Relaxed structures: RhGe on CdS(000-1)

The contact is strained to fit the semiconductor's face, in one or more orientations, and the learned potential PET-MAD chose the terminations. DFT then relaxed each cell, with the semiconductor's middle held.

A periodic cell with two interfaces (Cd49Ge54Rh60S57), relaxed in r2SCAN:
220
Lattice="8.3407 7.2232 0 -10.4259 3.6116 0 1.8502 -1.2188 41.3113" pbc="T T T"
Cd -2.085 1.204 1.277
Cd -8.341 4.815 1.277
Cd -4.17 4.816 1.277
Cd 0 4.816 1.277
Cd 4.17 4.816 1.277
Cd -2.085 8.427 1.277
Cd 2.085 8.427 1.277
S 0 0 2.111
S -6.255 3.612 2.111
S -2.085 3.612 2.111
S 2.085 3.612 2.111
S -4.17 7.223 2.111
S 0 7.223 2.111
S 4.17 7.223 2.111
Cd 0 0 4.666
Cd -6.255 3.612 4.666
Cd -2.085 3.612 4.666
Cd 2.085 3.612 4.666
Cd -4.17 7.223 4.666
Cd 0 7.223 4.666
Cd 4.17 7.223 4.666
S -2.085 1.204 5.5
S -8.341 4.816 5.5
S -4.17 4.816 5.5
S 0 4.816 5.5
S 4.17 4.816 5.5
S -2.085 8.427 5.5
S 2.085 8.427 5.5
Cd -2.087 1.246 8.024
Cd -4.214 4.968 8.036
Cd 2.021 8.487 8.003
Cd -8.388 4.75 8.091
Cd 4.274 4.728 8.074
Cd 0.076 4.82 8.086
Cd -2.219 8.332 8.06
S 4.127 7.249 8.671
S -2.117 3.673 8.759
S -0.097 -0.062 8.889
S -6.23 3.621 8.913
S 2.145 3.551 8.942
S -0.005 7.258 8.884
S -4.186 7.211 9.111
Cd 4.109 7.682 11.105
Cd -2.299 3.842 11.254
Cd -6.15 3.424 11.448
Cd 7.89 6.861 11.415
Cd 0.209 7.26 11.415
Cd 2.422 3.421 11.476
S 0.047 4.722 11.786
S -8.541 4.189 11.945
S 4.509 5.304 11.932
S -2.141 1.442 12.189
S -2.151 8.053 12.246
S 2.178 8.346 12.588
S -4.257 4.555 12.674
Cd -4.534 7.06 13.057
Ge 3.034 3.031 14.03
Ge -0.069 4.506 14.038
Ge 4.084 5.863 14.119
Ge -8.48 3.841 14.174
Ge -2.927 1.771 14.433
Ge -1.501 7.969 14.476
Rh 3.076 8.001 14.889
Rh -4.299 3.796 15.042
Rh 0.928 2.318 15.166
Rh 2.033 5.032 15.22
Rh 8.304 6.575 15.199
Rh -3.119 6.334 15.302
Rh -1.57 3.454 15.605
Rh 0.441 9.111 15.573
Rh 4.607 3.981 15.684
Rh -6.929 4.832 15.697
Rh -0.476 6.172 15.738
Rh 5.56 6.909 15.692
Ge -0.941 1.226 16.404
Ge 6.759 4.942 16.461
Ge -5.809 2.712 16.571
Ge 1.564 7.064 16.625
Ge -4.864 5.603 16.749
Ge 0.478 4.083 16.859
Ge 1.907 1.734 17.438
Ge -3.288 3.531 17.356
Ge 4.075 7.728 17.392
Ge -1.146 9.643 17.369
Ge 3.069 4.711 17.5
Ge -2.15 6.511 17.558
Rh -2.208 1.525 18.414
Rh -7.395 3.317 18.411
Rh 5.144 5.648 18.381
Rh -0.066 7.6 18.403
Rh 4.022 2.624 18.477
Rh -1.192 4.45 18.513
Rh -2.679 8.475 18.895
Rh 0.398 0.596 18.986
Rh -4.807 2.37 18.964
Rh -3.787 5.319 19.032
Rh 2.523 6.642 18.977
Rh 1.434 3.56 19.067
Ge -0.67 2.607 20.044
Ge 5.623 3.828 19.961
Ge -5.88 4.403 20.039
Ge 0.392 5.684 19.974
Ge 6.631 6.855 19.953
Ge 1.444 8.683 20.004
Ge 4.119 6.025 20.73
Ge -1.112 7.872 20.722
Ge -3.216 1.833 20.785
Ge 3.078 3.026 20.817
Ge -8.445 3.64 20.765
Ge -2.144 4.851 20.825
Rh 8.23 6.268 21.736
Rh -3.222 6.919 21.742
Rh 0.949 2.072 21.779
Rh -4.26 3.894 21.772
Rh 1.999 5.117 21.751
Rh 3.03 8.081 21.759
Rh -0.608 6.051 22.34
Rh 5.631 7.172 22.315
Rh 0.424 9.005 22.335
Rh -1.659 2.973 22.361
Rh 4.6 4.203 22.362
Rh -6.877 4.763 22.362
Ge -0.617 0.91 23.32
Ge -5.781 2.721 23.317
Ge 0.461 3.955 23.299
Ge 6.712 5.144 23.35
Ge -4.786 5.758 23.321
Ge 1.5 6.949 23.332
Ge 1.943 1.749 24.099
Ge -3.275 3.517 24.103
Ge 2.991 4.707 24.14
Ge -2.212 6.59 24.107
Ge 4.048 7.744 24.088
Ge -1.172 9.56 24.089
Rh -1.158 4.497 25.041
Rh -2.23 1.441 25.127
Rh -7.377 3.339 25.059
Rh 5.103 5.701 25.115
Rh -0.099 7.517 25.111
Rh 4.057 2.655 25.189
Rh 0.377 0.583 25.618
Rh -3.784 5.389 25.619
Rh 2.502 6.609 25.647
Rh -4.769 2.402 25.732
Rh 1.449 3.523 25.744
Rh -2.685 8.445 25.713
Ge -0.72 2.628 26.644
Ge 0.441 5.608 26.573
Ge 1.492 8.665 26.581
Ge 5.65 3.834 26.677
Ge 6.656 6.863 26.733
Ge -5.766 4.414 26.756
Ge 1.981 -0.043 27.25
Ge -2.192 4.908 27.292
Ge 4.075 6.07 27.388
Ge -0.997 7.846 27.477
Ge -3.249 1.889 27.621
Ge 3.032 2.994 27.597
Rh 0.831 1.896 28.367
Rh 2.009 5.139 28.383
Rh 8.33 6.223 28.429
Rh -3.039 6.967 28.397
Rh 2.978 8.049 28.387
Rh -4.313 4.513 28.945
Rh -1.683 3.273 28.954
Rh -7.029 4.445 29.01
Rh 4.799 4.389 28.973
Rh -0.508 5.72 29.012
Rh 5.605 7.018 28.99
Rh 0.59 9.12 29.013
S 0.601 3.761 29.735
S -5.543 2.683 29.781
S 1.381 6.949 29.833
S 6.749 5.241 29.97
S 1.357 0.084 30.054
S 4.679 2.399 30.065
S -2.502 5.407 30.148
S -2.179 1.53 30.561
Cd -4.224 2.31 32.149
Cd -0.312 2.349 32.269
Cd 1.815 6.012 32.34
Cd 6.05 6.121 32.382
Cd -0.175 9.698 32.468
Cd 3.93 2.358 32.62
Cd -2.385 6.051 32.691
S -6.358 3.536 33.241
S 1.793 3.587 33.189
S 3.9 7.18 33.213
S -0.242 7.269 33.228
S -0.194 -0.012 33.309
S -2.315 3.623 33.317
S 5.97 3.7 33.304
Cd -0.235 -0.015 35.811
Cd -6.491 3.597 35.811
Cd -2.32 3.597 35.811
Cd 1.85 3.597 35.811
Cd 6.02 3.597 35.811
Cd -0.235 7.208 35.811
Cd 3.935 7.208 35.811
S -4.405 2.393 36.645
S -0.235 2.393 36.645
S 3.935 2.393 36.645
S -2.32 6.004 36.645
S 1.85 6.004 36.645
S 6.02 6.004 36.645
S -0.235 9.616 36.645
Cd -4.405 2.393 39.2
Cd -0.235 2.393 39.2
Cd 3.935 2.393 39.2
Cd -2.32 6.004 39.2
Cd 1.85 6.004 39.2
Cd 6.02 6.004 39.2
Cd -0.235 9.616 39.2
S -0.235 -0.015 40.034
S -6.491 3.597 40.034
S -2.32 3.597 40.034
S 1.85 3.597 40.034
S 6.02 3.597 40.034
S -0.235 7.208 40.034
S 3.935 7.208 40.034
